Relaxed structures: Fm-3m Al(111) on P63/mmc MnTe(0001)

9 cells of Al(111) on 4 of MnTe(0001), with [01-1] along [11-20]; the film is strained by −2.5% and −2.5% in the plane and +2.1% along its normal. The learned potential PET-MAD placed the film on the substrate, for up to three pairs of terminations. DFT then relaxed up to 6 Å on each side of the interface, with the rest of the substrate held and the rest of the film rigid, and the same atoms of each slab alone.

The interface (Al54Mn28Te28), relaxed in r2SCAN+rVV10:
110
Lattice="-8.2253 0 0 4.1127 -7.1233 0 0 0 51.2" pbc="T T F"
Te -2.343 -6.098 6.815
Te -4.399 -2.536 6.815
Mn -2.469 -3.793 8.362
Mn -4.526 -0.231 8.362
Mn -3.897 -6.995 8.812
Mn -5.954 -3.433 8.812
Te 0.024 -4.733 10.018
Te -2.032 -1.171 10.018
Te -4.117 -4.749 10.54
Te -6.174 -1.188 10.54
Mn 0.094 -7.059 11.957
Mn -1.962 -3.497 11.957
Mn 1.962 -3.613 12.088
Mn -0.094 -0.051 12.088
Te -2.056 -5.936 13.762
Te 2.056 -5.936 13.762
Te -4.113 -2.374 13.762
Te 0 -2.374 13.762
Mn -2.056 -3.562 15.405
Mn 2.056 -3.562 15.405
Mn -4.113 0 15.405
Mn 0 0 15.405
Te -4.113 -4.749 17.047
Te 0 -4.749 17.047
Te -6.169 -1.187 17.047
Te -2.056 -1.187 17.047
Mn -2.056 -3.562 18.69
Mn 2.056 -3.562 18.69
Mn -4.113 0 18.69
Mn 0 0 18.69
Te -2.056 -5.936 20.333
Te 2.056 -5.936 20.333
Te -4.113 -2.374 20.333
Te 0 -2.374 20.333
Mn -2.056 -3.562 21.976
Mn 2.056 -3.562 21.976
Mn -4.113 0 21.976
Mn 0 0 21.976
Te -4.113 -4.749 23.619
Te 0 -4.749 23.619
Te -6.169 -1.187 23.619
Te -2.056 -1.187 23.619
Mn -6.163 -3.506 25.328
Mn -2.054 -3.529 25.321
Mn -4.13 -0.017 25.285
Mn -0.018 -0.014 25.276
Te -1.984 -5.88 26.918
Te -4.044 -2.312 26.917
Te 2.032 -6.002 27.051
Te -0.092 -2.48 27.136
Mn -3.979 -7.069 28.44
Mn -5.985 -3.544 28.419
Mn -0.091 -7.029 28.728
Mn -1.294 -4.239 29.336
Te -4.014 -4.739 30.042
Te -6.269 -1.301 30.016
Al 0.158 -5.461 31.38
Al -1.21 -3.086 32.356
Al -2.605 -0.684 32.381
Al 2.822 -5.472 32.484
Al -2.518 -5.45 32.619
Al -3.976 -3.057 32.624
Al 1.466 -3.139 32.585
Al 0.115 -0.7 32.643
Al -5.301 -0.641 32.555
Al 1.412 -6.227 34.92
Al -2.676 -3.858 34.943
Al 0.05 -3.863 34.928
Al -1.321 -1.482 34.931
Al -4.056 -6.221 34.973
Al -1.303 -6.234 35.008
Al -5.434 -3.861 34.965
Al -6.788 -1.479 34.977
Al -4.049 -1.469 34.965
Al -2.755 -6.981 37.294
Al -0.014 -6.981 37.294
Al 2.728 -6.981 37.294
Al -4.126 -4.606 37.294
Al -1.385 -4.606 37.294
Al 1.357 -4.606 37.294
Al -5.497 -2.232 37.294
Al -2.755 -2.232 37.294
Al -0.014 -2.232 37.294
Al -2.755 -5.398 39.639
Al -0.014 -5.398 39.639
Al 2.728 -5.398 39.639
Al -4.126 -3.023 39.639
Al -1.385 -3.023 39.639
Al 1.357 -3.023 39.639
Al -5.497 -0.649 39.639
Al -2.755 -0.649 39.639
Al -0.014 -0.649 39.639
Al -4.123 -6.188 41.984
Al -1.381 -6.188 41.984
Al 1.361 -6.188 41.984
Al -5.493 -3.813 41.984
Al -2.752 -3.813 41.984
Al -0.01 -3.813 41.984
Al -6.864 -1.439 41.984
Al -4.123 -1.439 41.984
Al -1.381 -1.439 41.984
Al -2.755 -6.979 44.349
Al -0.013 -6.979 44.349
Al 2.729 -6.979 44.349
Al -4.126 -4.604 44.349
Al -1.384 -4.604 44.349
Al 1.358 -4.604 44.349
Al -5.497 -2.23 44.349
Al -2.755 -2.23 44.349
Al -0.013 -2.23 44.349

The strained slab of Fm-3m Al(111) alone (Al54), relaxed in r2SCAN+rVV10:
54
Lattice="-8.2253 0 0 4.1127 -7.1233 0 0 0 25.6" pbc="T T F"
Al -2.563 -5.504 6.898
Al 0.179 -5.504 6.898
Al 2.92 -5.504 6.898
Al -3.934 -3.129 6.898
Al -1.192 -3.129 6.898
Al 1.55 -3.129 6.898
Al -5.305 -0.755 6.898
Al -2.563 -0.755 6.898
Al 0.179 -0.755 6.898
Al -3.987 -6.265 9.293
Al -1.245 -6.265 9.293
Al 1.497 -6.265 9.293
Al -5.358 -3.89 9.293
Al -2.616 -3.89 9.293
Al 0.126 -3.89 9.293
Al -6.729 -1.516 9.293
Al -3.987 -1.516 9.293
Al -1.245 -1.516 9.293
Al -2.67 -7.026 11.626
Al 0.072 -7.026 11.626
Al 2.814 -7.026 11.626
Al -4.041 -4.652 11.626
Al -1.299 -4.652 11.626
Al 1.443 -4.652 11.626
Al -5.412 -2.277 11.626
Al -2.67 -2.277 11.626
Al 0.072 -2.277 11.626
Al -2.67 -5.443 13.972
Al 0.072 -5.443 13.972
Al 2.814 -5.443 13.972
Al -4.041 -3.069 13.972
Al -1.299 -3.069 13.972
Al 1.443 -3.069 13.972
Al -5.412 -0.694 13.972
Al -2.67 -0.694 13.972
Al 0.072 -0.694 13.972
Al -4.037 -6.233 16.316
Al -1.295 -6.233 16.316
Al 1.447 -6.233 16.316
Al -5.408 -3.858 16.316
Al -2.666 -3.858 16.316
Al 0.076 -3.858 16.316
Al -6.779 -1.484 16.316
Al -4.037 -1.484 16.316
Al -1.295 -1.484 16.316
Al -2.669 -7.024 18.681
Al 0.073 -7.024 18.681
Al 2.814 -7.024 18.681
Al -4.04 -4.649 18.681
Al -1.298 -4.649 18.681
Al 1.444 -4.649 18.681
Al -5.411 -2.275 18.681
Al -2.669 -2.275 18.681
Al 0.073 -2.275 18.681
